Relaxed structures from a DFT study of these cases:
- an O vacancy with added 2 H near the interface of amorphous Al2O3 on amorphous InGaZnO4
- an O vacancy near the interface of amorphous Al2O3 on amorphous InGaZnO4

They can include metastable forms and reference structures, such as a clean host or a free molecule. Learned potentials proposed many of the starting structures, and made any amorphous part.

A periodic cell (Al52Ga20H2In20O157Zn20, charge +2), relaxed in r2SCAN:
271
Lattice="11 0 0 0 11 0 0 0 25.6374" pbc="T T T"
O 7.563 9.432 0.248
O 0.279 9.858 0.225
Ga 8.315 3.698 0.26
In 2.59 3.909 0.42
Zn 6.917 0.221 0.57
Zn 3.554 0.46 0.604
O 5.727 7.136 0.712
In 9.42 9.02 1.004
Ga 5.714 5.233 1.092
In 10.926 6.079 1.113
In 3.569 7.407 1.074
O 1.382 7.65 1.143
O 5.885 3.147 1.182
O 8.954 5.239 1.158
O 3.856 5.302 1.303
O 3.068 2.125 1.548
O 9.177 2.559 1.475
Zn 0.084 2.848 1.569
O 3.347 9.777 1.597
O 0.47 0.921 1.707
Zn 1.471 9.573 1.801
O 0.949 4.46 2.148
O 5.873 0.208 2.325
O 9.687 7.487 2.521
O 8.89 10.464 2.504
Ga 5.739 2.035 2.584
O 6.401 5.449 2.902
Ga 10.44 0.266 3.049
Zn 8.465 5.816 2.99
O 4.256 7.587 3.098
Ga 2.829 1.976 3.327
Zn 8.915 2.885 3.295
O 0.483 9.715 3.507
In 4.258 9.755 3.456
O 7.285 1.966 3.722
O 4.536 2.616 3.84
O 1.093 6.663 3.823
Ga 1.418 4.823 3.922
Ga 10.803 7.958 3.922
In 7.351 10.731 3.941
Zn 4.982 4.518 4.001
O 1.524 2.889 4.241
O 3.044 0.374 4.28
O 9.409 4.433 4.311
In 6.009 7.184 4.259
O 10.095 1.431 4.427
Zn 2.921 7.015 4.374
O 6.013 9.253 4.412
O 3.215 5.057 4.588
O 7.942 6.83 4.957
O 2.955 8.822 5.101
Zn 1.614 10.212 5.101
Zn 10.743 3.187 5.367
Ga 6.837 2.445 5.473
O 6.229 4.153 5.524
O 10.604 8.122 5.716
O 8.384 10.187 5.707
O 6.004 0.871 5.802
O 0.902 4.753 5.913
Zn 3.993 0.998 6.01
In 8.276 4.994 6.028
In 2.675 3.451 6.143
O 5.054 6.82 6.155
In 9.71 0.644 6.406
O 8.487 2.615 6.376
In 8.691 8.189 6.565
Zn 0.38 6.497 6.652
O 0.631 10.711 6.663
H 5.081 3.914 6.799
In 3.849 8.317 6.913
H 0.815 1.605 7.235
O 0.15 2.323 7.236
O 4.322 10.416 7.181
O 9.501 6.261 7.348
O 4.44 4.113 7.545
In 6.583 10.71 7.489
Zn 5.735 5.776 7.612
O 1.727 7.72 7.572
O 7.101 8.682 7.82
O 7.352 4.665 7.912
Ga 0.783 9.336 7.877
O 8.521 0.523 8.144
In 7.978 2.656 8.513
O 6.084 1.809 8.551
Ga 4.46 2.626 8.733
O 10.121 9.075 8.682
Zn 8.634 5.614 9.045
O 4.198 8.419 8.99
Ga 3.95 10.342 9.036
O 3.442 1.186 9.311
O 2.006 9.809 9.252
In 0.259 3.067 9.377
O 5.828 6.232 9.465
O 9.369 3.812 9.566
Zn 2.307 7.721 9.575
In 6.312 8.252 9.747
O 5.811 10.38 9.655
O 0.06 1.087 9.835
O 1.966 3.931 9.956
In 9.405 10.919 9.969
Ga 10.04 7.937 10.2
Zn 1.778 0.381 10.3
O 8.369 7.097 10.274
O 4.623 3.526 10.372
O 0.556 6.956 10.363
Zn 6.188 1.089 10.546
O 8.081 1.491 10.573
Ga 4.755 5.353 10.637
O 3.242 6.519 10.81
Ga 3.027 2.971 11.266
O 9.798 9.407 11.351
In 1.38 5.446 11.61
O 2.224 1.439 11.802
In 9.084 2.778 11.844
O 3.317 9.437 11.89
O 10.952 3.728 11.997
Zn 7.602 6.328 12.033
Ga 4.221 7.631 12.048
O 5.862 8.61 11.963
O 5.218 1.281 12.189
O 5.482 6.048 12.21
O 8.128 4.553 12.4
O 2.978 4.312 12.483
Zn 4.884 10.417 12.523
O 10.139 1.157 12.855
Ga 0.965 1.297 13.13
O 8.277 7.812 13.219
Ga 9.794 8.969 13.153
O 0.526 8.256 13.427
Ga 2.23 9.128 13.379
O 3.227 7.363 13.536
Zn 4.363 4.968 13.58
O 0.62 5.597 13.611
Ga 5.935 2.06 13.675
O 7.799 2.211 13.747
Al 10.986 3.999 13.8
Ga 6.673 8.498 13.788
O 5.886 3.854 14.005
O 1.488 10.768 13.964
Al 7.742 4.111 14.076
O 6.21 10.256 14.072
O 1.043 2.693 14.289
O 9.496 9.943 14.649
Al 0.63 6.958 14.663
In 9.29 1.057 14.841
O 9.486 3.886 14.777
O 7.46 5.628 15.033
O 3.134 9.275 15.1
O 5.736 7.667 15.229
O 5.306 1.493 15.356
O 4.147 5.752 15.403
Al 3.644 7.552 15.36
O 10.2 7.238 15.624
O 1.97 6.791 15.746
Al 1.976 10.469 15.703
Al 6.153 10.973 15.691
O 3.082 3.458 15.823
Al 5.848 5.753 15.877
Al 1.403 2.577 16.076
Al 2.467 5.091 16.142
Al 8.63 6.517 16.079
Al 9.852 8.983 16.136
O 7.802 0.313 16.225
O 2.265 1.06 16.281
O 10.553 1.909 16.374
Al 4.6 2.805 16.412
O 0.703 4.3 16.361
O 8.192 8.276 16.368
O 0.5 9.671 16.377
Al 9.872 3.611 16.646
O 5.766 4.133 16.771
O 5.521 9.789 16.812
Al 6.529 8.275 16.951
O 8.088 2.792 17.18
O 8.915 5.138 17.179
O 3.952 7.706 17.301
O 6.661 6.449 17.371
Al 7.303 4.284 17.624
O 2.732 10.204 17.666
Al 7.903 1.158 17.777
O 4.308 1.965 17.919
O 2.598 5.245 17.897
Al 4.189 9.344 17.868
Al 2.646 1.091 18.137
O 1.532 2.561 18.091
Al 0.994 9.593 18.088
Al 2.755 6.907 18.369
O 10.283 3.492 18.505
Al 1.133 4.333 18.512
O 10.166 9.085 18.492
O 6.488 0.552 18.648
O 1.385 7.969 18.584
O 9.336 0.807 18.735
Al 10.895 1.803 18.71
O 6.757 8.533 18.728
O 0.862 0.196 18.848
O 0.1 5.76 18.831
Al 7.206 6.807 19.149
Al 9.457 5.045 19.204
O 7.465 4.739 19.32
O 8.94 6.838 19.33
Al 10.694 7.433 19.26
Al 5.123 1.531 19.464
O 4.556 9.358 19.642
Al 9.48 10.287 19.63
Al 6.387 9.99 19.8
O 3.355 0.897 19.87
O 3.471 6.768 19.973
O 1.851 4.263 20.296
O 5.996 2.811 20.443
O 5.963 6.401 20.357
O 0.432 1.891 20.482
O 8.002 10.188 20.511
Al 0.967 0.172 20.725
Al 6.159 4.63 20.774
Al 4.853 7.77 20.762
O 2.085 9.749 20.847
O 5.58 0.364 20.882
O 9.776 4.703 20.925
Al 3.762 10.485 20.934
Al 2.945 5.461 21.031
O 0.12 7.456 20.986
O 10.449 10.312 21.064
Al 1.316 3.014 21.431
O 6.202 8.792 21.477
O 4.379 4.569 21.619
Al 6.611 1.662 21.793
Al 0.071 5.76 21.794
Al 1.684 8.146 21.759
O 3.622 8.227 22.032
Al 7.612 9.606 22.131
O 8.279 2.322 22.222
O 1.837 6.261 22.154
O 7.192 4.836 22.297
Al 8.881 4.177 22.366
O 0.99 0.422 22.538
O 2.694 2.434 22.47
O 0.45 3.963 22.607
O 3.877 10.919 22.742
Al 4.153 3.344 22.879
Al 10.616 10.187 22.855
O 7.02 0.088 23.019
O 9.066 9.038 22.989
O 5.625 2.382 23.108
O 9.791 5.9 23.078
Al 2.468 0.83 23.278
O 0.775 8.81 23.269
Al 4.148 7.878 23.649
Al 6.586 5.72 23.714
O 5.037 6.414 23.663
Al 9.277 7.418 23.741
Al 5.362 10.79 23.705
Al 8.697 1.662 23.83
O 9.995 0.48 24.18
O 9.325 3.502 24.187
O 7.591 7.119 24.218
Al 0.11 3.888 24.289
O 5.361 9.096 24.271
O 4.077 3.445 24.653
O 2.835 8 24.791
O 2.149 0.453 24.93
Al 5.725 2.621 24.997
Al 1.052 8.339 24.995
O 7.506 1.916 25.148
O 6.7 4.555 25.099
O 5.202 0.777 25.2
O 0.993 5.105 25.185
O 10.271 7.602 25.214
Al 6.548 8.167 25.215
O 0.63 2.526 25.286
Al 0.449 0.69 25.453

A periodic cell (Al52Ga20H2In20O157Zn20, charge +1, net moment 1 μB), relaxed in r2SCAN:
271
Lattice="11 0 0 0 11 0 0 0 25.6374" pbc="T T T"
O 7.551 9.446 0.238
O 0.285 9.867 0.19
Ga 8.307 3.727 0.261
In 2.576 3.903 0.444
Zn 6.923 0.242 0.595
Zn 3.546 0.515 0.646
O 5.713 7.132 0.691
In 9.418 9.041 0.988
Ga 5.69 5.232 1.113
In 3.556 7.416 1.055
O 1.378 7.668 1.116
O 5.854 3.158 1.19
O 8.951 5.265 1.153
In 10.932 6.095 1.158
O 3.831 5.315 1.288
O 9.157 2.578 1.464
O 3.039 2.154 1.625
Zn 0.064 2.84 1.556
O 3.34 9.789 1.559
O 0.454 0.92 1.678
Zn 1.464 9.588 1.786
O 0.937 4.422 2.183
O 5.863 0.252 2.331
O 9.683 7.521 2.504
O 8.877 10.508 2.457
Ga 5.753 2.08 2.625
O 6.376 5.453 2.902
Ga 10.437 0.269 3.035
Zn 8.446 5.839 2.989
O 4.237 7.599 3.071
Zn 8.943 2.912 3.295
Ga 2.847 2.036 3.422
In 4.248 9.746 3.416
O 0.491 9.734 3.501
O 7.311 1.998 3.733
O 1.088 6.698 3.713
O 4.567 2.633 3.913
Ga 1.367 4.857 3.945
Ga 10.792 7.98 3.918
In 7.342 10.746 3.929
Zn 4.978 4.543 4.109
O 3.058 0.364 4.251
O 9.437 4.468 4.285
In 6.002 7.194 4.25
O 10.157 1.46 4.403
O 1.607 2.945 4.429
Zn 2.892 7.057 4.354
O 5.997 9.267 4.39
O 3.183 5.112 4.618
O 7.967 6.864 4.9
O 2.969 8.834 5.129
Zn 1.62 10.216 5.117
Ga 6.914 2.485 5.505
Zn 10.708 3.199 5.45
O 6.345 4.205 5.496
O 8.47 10.135 5.583
O 10.622 8.165 5.712
O 6.138 0.862 5.808
Zn 4.16 0.801 5.896
O 0.788 4.901 5.87
In 8.319 5.054 6.013
O 5.054 6.742 6.113
In 9.713 0.581 6.341
In 2.558 3.759 6.303
O 8.644 2.604 6.365
H 3.256 1.974 6.532
In 8.67 8.208 6.526
Zn 0.339 6.59 6.717
O 0.659 10.791 6.689
In 3.899 8.24 6.927
O 4.396 10.337 7.186
H 0.974 1.706 7.342
O 0.703 2.645 7.292
Zn 5.582 5.34 7.411
O 9.458 6.317 7.376
O 1.729 7.746 7.593
In 6.572 10.739 7.576
O 4.045 4.094 7.69
O 7.113 8.724 7.798
O 7.372 4.572 7.875
Ga 0.803 9.382 7.893
O 8.546 0.518 8.106
In 8.012 2.628 8.512
O 6.065 1.837 8.55
O 10.136 9.09 8.683
Ga 4.417 2.651 8.752
Zn 8.54 5.602 9.034
O 4.184 8.403 9.018
Ga 3.947 10.325 9.042
O 3.441 1.165 9.281
O 5.784 6.162 9.261
O 2.01 9.827 9.276
In 0.28 3.155 9.452
O 9.358 3.828 9.596
Zn 2.292 7.719 9.59
O 0.037 1.135 9.728
In 6.3 8.175 9.669
O 5.794 10.368 9.691
In 9.419 10.91 9.958
O 1.986 3.986 10.069
Zn 1.765 0.47 10.225
Ga 10.026 7.923 10.18
O 8.335 7.094 10.262
O 4.647 3.501 10.441
O 0.549 6.952 10.383
Zn 6.164 1.114 10.534
Ga 4.768 5.355 10.518
O 8.075 1.474 10.557
O 3.25 6.503 10.811
Ga 3.048 3.004 11.347
O 9.813 9.389 11.348
In 1.405 5.466 11.649
O 2.212 1.453 11.787
In 9.072 2.773 11.823
O 3.338 9.413 11.894
O 10.945 3.706 12.002
Zn 7.607 6.321 12.022
Ga 4.241 7.617 12.025
O 5.881 8.588 11.971
O 5.509 6.025 12.116
O 5.216 1.273 12.203
O 8.15 4.554 12.421
Zn 4.927 10.393 12.479
O 2.944 4.299 12.605
O 10.141 1.144 12.844
Ga 0.968 1.285 13.121
Ga 9.808 8.95 13.14
O 8.296 7.789 13.234
O 0.547 8.246 13.445
Ga 2.251 9.118 13.373
Zn 4.416 5.002 13.534
O 3.265 7.339 13.53
O 0.583 5.587 13.625
Ga 5.936 2.06 13.677
O 7.802 2.202 13.75
Al 10.977 3.976 13.793
Ga 6.685 8.486 13.777
O 5.9 3.856 14.018
O 1.5 10.759 13.961
Al 7.756 4.101 14.084
O 6.232 10.244 14.072
O 1.026 2.67 14.303
O 9.506 9.932 14.635
Al 0.633 6.946 14.674
In 9.301 1.049 14.831
O 9.49 3.864 14.796
O 7.473 5.613 15.049
O 3.127 9.251 15.107
O 5.748 7.654 15.231
O 5.32 1.486 15.364
O 4.162 5.733 15.403
Al 3.659 7.533 15.351
O 10.209 7.228 15.643
O 1.984 6.769 15.74
Al 1.972 10.454 15.699
Al 6.168 10.963 15.685
O 3.084 3.434 15.837
Al 5.857 5.733 15.881
Al 1.405 2.561 16.084
Al 2.488 5.073 16.136
Al 8.636 6.508 16.091
Al 9.853 8.976 16.117
O 7.817 0.3 16.228
O 2.262 1.041 16.29
O 10.554 1.891 16.392
Al 4.606 2.789 16.418
O 0.712 4.284 16.389
O 8.2 8.269 16.376
O 0.494 9.667 16.386
Al 9.874 3.594 16.654
O 5.768 4.12 16.787
O 5.527 9.782 16.808
Al 6.53 8.264 16.946
O 8.09 2.78 17.189
O 8.92 5.126 17.19
O 3.962 7.696 17.3
O 6.668 6.437 17.375
Al 7.307 4.272 17.633
O 2.732 10.19 17.675
Al 7.909 1.145 17.779
O 4.309 1.947 17.924
O 2.61 5.236 17.894
Al 4.194 9.336 17.863
Al 2.645 1.075 18.144
O 1.537 2.547 18.102
Al 0.994 9.585 18.097
Al 2.761 6.899 18.362
O 10.283 3.481 18.513
Al 1.135 4.327 18.493
O 10.176 9.079 18.52
O 6.493 0.542 18.65
O 1.388 7.955 18.576
O 9.338 0.799 18.745
Al 10.898 1.794 18.714
O 6.76 8.525 18.725
O 0.101 5.751 18.829
O 0.865 0.191 18.856
Al 7.209 6.801 19.148
Al 9.461 5.034 19.207
O 7.469 4.726 19.329
O 8.942 6.828 19.333
Al 10.696 7.425 19.259
Al 5.123 1.517 19.469
O 4.559 9.35 19.638
Al 9.482 10.282 19.644
Al 6.389 9.981 19.8
O 3.354 0.884 19.878
O 3.472 6.763 19.969
O 1.847 4.264 20.292
O 5.961 6.391 20.35
O 5.992 2.801 20.447
O 0.432 1.888 20.491
O 8.001 10.184 20.518
Al 0.97 0.171 20.735
Al 6.156 4.621 20.775
Al 4.856 7.763 20.756
O 2.079 9.742 20.843
O 5.579 0.353 20.882
O 9.78 4.694 20.93
Al 3.761 10.468 20.942
Al 2.944 5.458 21.026
O 0.121 7.448 20.984
O 10.448 10.32 21.076
Al 1.315 3.019 21.431
O 6.207 8.778 21.471
O 4.375 4.562 21.613
Al 6.602 1.654 21.805
Al 0.074 5.758 21.796
Al 1.681 8.145 21.757
O 3.626 8.242 22.019
Al 7.602 9.606 22.139
O 8.27 2.323 22.227
O 1.843 6.266 22.152
O 7.186 4.839 22.298
Al 8.872 4.181 22.367
O 1 0.415 22.549
O 2.694 2.436 22.463
O 0.467 3.979 22.616
O 3.877 10.92 22.747
Al 4.146 3.349 22.887
Al 10.611 10.19 22.863
O 7.001 0.086 23.02
O 9.059 9.042 22.994
O 5.618 2.389 23.113
O 9.789 5.904 23.075
Al 2.475 0.84 23.284
O 0.767 8.805 23.258
O 5.027 6.408 23.628
Al 4.147 7.877 23.636
Al 6.577 5.721 23.717
Al 9.271 7.419 23.745
Al 5.352 10.792 23.727
Al 8.697 1.682 23.84
O 9.99 0.493 24.172
O 9.321 3.516 24.181
O 7.582 7.121 24.214
Al 0.105 3.913 24.296
O 5.356 9.091 24.265
O 4.059 3.438 24.661
O 2.827 7.994 24.763
O 2.164 0.493 24.941
Al 5.717 2.626 25.006
Al 1.045 8.335 24.984
O 7.497 1.928 25.147
O 6.686 4.555 25.099
O 5.194 0.786 25.212
O 0.979 5.116 25.217
O 10.265 7.606 25.209
Al 6.545 8.173 25.218
O 0.624 2.539 25.275
Al 0.452 0.699 25.442

A periodic cell (Al52Ga20H2In20O157Zn20, charge +4), relaxed in r2SCAN:
271
Lattice="11 0 0 0 11 0 0 0 25.6374" pbc="T T T"
Ga 8.304 3.704 0.235
O 0.254 9.855 0.233
O 7.523 9.43 0.29
In 2.581 3.902 0.456
Zn 6.893 0.225 0.617
Zn 3.526 0.506 0.657
O 5.723 7.099 0.747
In 9.392 9.023 1.003
In 10.907 6.083 1.135
In 3.559 7.4 1.083
O 1.37 7.654 1.144
O 5.851 3.164 1.217
Ga 5.684 5.208 1.155
O 8.939 5.224 1.174
O 9.167 2.53 1.42
O 3.821 5.297 1.374
Zn 0.069 2.831 1.545
O 3.02 2.145 1.646
O 3.352 9.798 1.618
O 0.456 0.918 1.704
Zn 1.478 9.586 1.782
O 0.902 4.418 2.216
O 5.882 0.251 2.405
O 9.654 7.489 2.529
O 8.867 10.451 2.538
Ga 5.728 2.084 2.639
Ga 10.43 0.248 3.031
O 6.369 5.422 2.999
Zn 8.439 5.812 2.99
O 4.3 7.607 3.098
Zn 8.875 2.917 3.2
Ga 2.851 2.033 3.438
In 4.304 9.761 3.441
O 0.508 9.736 3.5
O 1.129 6.738 3.727
O 7.269 2.079 3.766
O 4.55 2.656 3.913
Ga 1.36 4.904 3.929
Ga 10.805 7.99 3.883
In 7.376 10.787 4.012
O 9.402 4.432 4.233
Zn 4.936 4.557 4.156
O 3.094 0.402 4.346
Zn 2.926 7.096 4.341
In 6.063 7.208 4.277
O 10.059 1.408 4.401
O 1.639 2.945 4.484
O 6.048 9.274 4.455
O 3.139 5.15 4.712
O 7.98 6.784 5.048
O 3.016 8.854 5.131
Zn 1.635 10.191 5.103
Zn 10.732 3.113 5.21
Ga 6.925 2.543 5.536
O 10.644 8.173 5.674
O 6.246 0.865 5.838
O 6.005 4.099 5.798
O 0.63 4.911 5.802
O 8.435 10.176 5.767
Zn 4.271 0.793 5.881
In 8.634 5.032 6.096
O 5.036 6.761 6.111
In 2.412 3.892 6.333
In 9.736 0.675 6.426
O 8.572 2.716 6.399
H 4.858 3.151 6.406
In 8.771 8.194 6.587
O 4.077 2.603 6.745
Zn 0.462 6.655 6.672
O 0.674 10.751 6.66
In 3.914 8.274 6.939
H 0.851 1.575 7.09
O 0.226 2.331 7.067
O 4.461 10.345 7.168
Zn 5.921 5.588 7.348
O 9.669 6.35 7.459
In 6.708 10.587 7.466
O 1.784 7.788 7.58
O 7.119 8.555 7.778
O 7.578 4.739 7.896
Ga 0.823 9.423 7.919
O 8.504 0.616 8.143
O 2.392 3.679 8.37
In 7.932 2.717 8.57
O 10.111 9.152 8.64
O 5.915 2.253 8.788
Ga 4.065 2.655 8.782
O 4.241 8.437 9.046
Ga 4.061 10.325 9.034
Zn 8.831 5.602 9.115
In 0.485 3.156 9.158
O 5.666 6.122 9.2
O 3.441 1.028 9.338
O 2 9.797 9.312
O 9.505 3.78 9.633
Zn 2.283 7.806 9.603
O 5.955 10.414 9.563
O 0.139 1.18 9.747
In 6.337 8.146 9.687
In 9.452 0.049 9.971
Ga 10.009 8.03 10.16
Zn 1.825 0.436 10.324
O 8.356 7.108 10.261
O 4.125 3.626 10.438
O 0.529 7.071 10.407
Zn 6.117 1.201 10.468
Ga 4.683 5.367 10.507
O 8.072 1.559 10.563
O 3.217 6.575 10.808
O 1.039 3.883 11.024
O 9.786 9.485 11.326
Ga 2.709 3.181 11.62
In 9.18 2.852 11.734
O 2.299 1.436 11.902
In 1.43 5.813 11.854
O 5.895 8.623 11.92
O 3.338 9.467 11.91
O 5.55 6.044 12.034
Zn 7.649 6.321 12.032
Ga 4.259 7.688 11.994
O 5.275 1.288 12.18
O 8.397 4.604 12.455
Zn 4.927 10.448 12.495
O 10.191 1.326 12.749
O 2.878 4.525 12.811
Ga 9.801 8.959 13.098
Ga 0.99 1.25 13.158
O 8.293 7.819 13.198
O 0.536 8.185 13.376
Ga 2.241 9.122 13.378
Zn 4.517 5.063 13.517
O 3.266 7.348 13.477
Ga 5.978 2.074 13.649
O 0.261 5.559 13.585
O 7.837 2.219 13.706
Ga 6.692 8.508 13.777
O 5.974 3.889 13.917
O 1.403 10.707 13.996
Al 7.804 4.113 14.079
O 6.223 10.254 14.069
O 1.03 2.681 14.263
Al 0.058 4.102 14.489
O 9.525 9.975 14.576
Al 0.545 6.933 14.667
In 9.276 1.083 14.799
O 9.399 3.793 14.957
O 7.494 5.644 15.027
O 3.101 9.239 15.093
O 5.742 7.666 15.21
O 5.347 1.517 15.339
Al 3.652 7.532 15.332
O 4.186 5.745 15.4
O 1.97 6.726 15.617
O 10.165 7.233 15.674
Al 1.951 10.419 15.742
Al 6.156 10.974 15.685
O 3.101 3.42 15.846
Al 5.883 5.755 15.87
Al 1.44 2.545 16.105
O 0.729 4.326 16.129
Al 2.545 5.076 16.108
Al 9.821 9.005 16.078
O 7.813 0.309 16.224
Al 8.584 6.519 16.178
O 2.259 1.022 16.283
O 10.542 1.896 16.387
Al 4.619 2.776 16.428
O 8.178 8.323 16.362
O 0.454 9.659 16.408
Al 9.675 3.466 16.791
O 5.769 4.133 16.762
O 5.497 9.789 16.802
Al 6.522 8.298 16.956
O 8.875 5.089 17.239
O 8.023 2.746 17.305
O 3.931 7.681 17.289
O 6.711 6.46 17.354
Al 7.247 4.266 17.699
O 2.707 10.165 17.656
Al 7.885 1.081 17.821
O 4.307 1.932 17.925
O 2.541 5.236 17.868
Al 4.175 9.323 17.874
O 1.525 2.585 18.061
Al 0.961 9.573 18.126
Al 2.634 1.06 18.155
Al 2.751 6.887 18.384
O 10.287 3.466 18.53
Al 1.17 4.319 18.646
O 1.374 7.935 18.573
O 10.184 9.079 18.588
O 6.465 0.503 18.671
Al 10.9 1.775 18.747
O 6.739 8.526 18.735
O 9.341 0.777 18.759
O 0.889 0.206 18.856
O 0.098 5.724 18.869
Al 9.443 5.037 19.239
Al 7.198 6.812 19.18
O 8.937 6.827 19.324
Al 10.696 7.417 19.287
O 7.438 4.744 19.371
Al 5.107 1.508 19.488
O 4.534 9.339 19.651
Al 9.464 10.269 19.687
Al 6.367 9.967 19.837
O 3.343 0.878 19.881
O 3.458 6.738 19.983
O 1.89 4.236 20.343
O 5.943 6.4 20.371
O 0.455 1.895 20.496
O 5.968 2.802 20.458
O 7.981 10.177 20.547
Al 0.969 0.169 20.759
Al 6.134 4.626 20.815
Al 4.833 7.762 20.777
O 5.559 0.351 20.906
O 2.068 9.737 20.861
O 9.764 4.688 20.954
O 0.109 7.44 21.011
Al 3.751 10.469 20.962
Al 2.948 5.467 21.09
O 10.441 10.336 21.104
Al 1.326 2.994 21.486
O 6.183 8.785 21.49
O 4.376 4.571 21.667
Al 6.583 1.655 21.817
Al 0.056 5.755 21.836
Al 1.665 8.142 21.787
O 3.606 8.216 22.044
O 8.251 2.313 22.235
O 1.823 6.261 22.189
Al 7.588 9.597 22.169
O 7.171 4.835 22.326
Al 8.851 4.162 22.388
O 2.7 2.42 22.509
O 0.991 0.427 22.568
O 0.464 3.975 22.632
O 3.87 10.9 22.773
Al 4.144 3.341 22.922
Al 10.6 10.189 22.886
O 9.05 9.031 23.014
O 7.004 0.085 23.055
O 5.607 2.373 23.14
O 9.777 5.89 23.11
Al 2.47 0.817 23.316
O 0.76 8.81 23.287
Al 6.565 5.716 23.747
O 5.017 6.414 23.693
Al 4.136 7.882 23.665
Al 8.657 1.633 23.84
Al 9.256 7.41 23.764
Al 5.347 10.788 23.754
O 9.974 0.474 24.194
O 9.313 3.49 24.187
O 7.574 7.112 24.249
Al 0.096 3.887 24.307
O 5.35 9.088 24.301
O 4.064 3.442 24.696
O 2.824 8.002 24.806
O 2.144 0.446 24.968
Al 5.715 2.623 25.026
Al 1.038 8.334 25.008
O 6.679 4.541 25.122
O 5.181 0.779 25.249
O 7.479 1.913 25.165
O 0.974 5.087 25.24
O 10.254 7.595 25.233
Al 6.527 8.15 25.25
O 0.632 2.518 25.284
Al 0.432 0.684 25.455
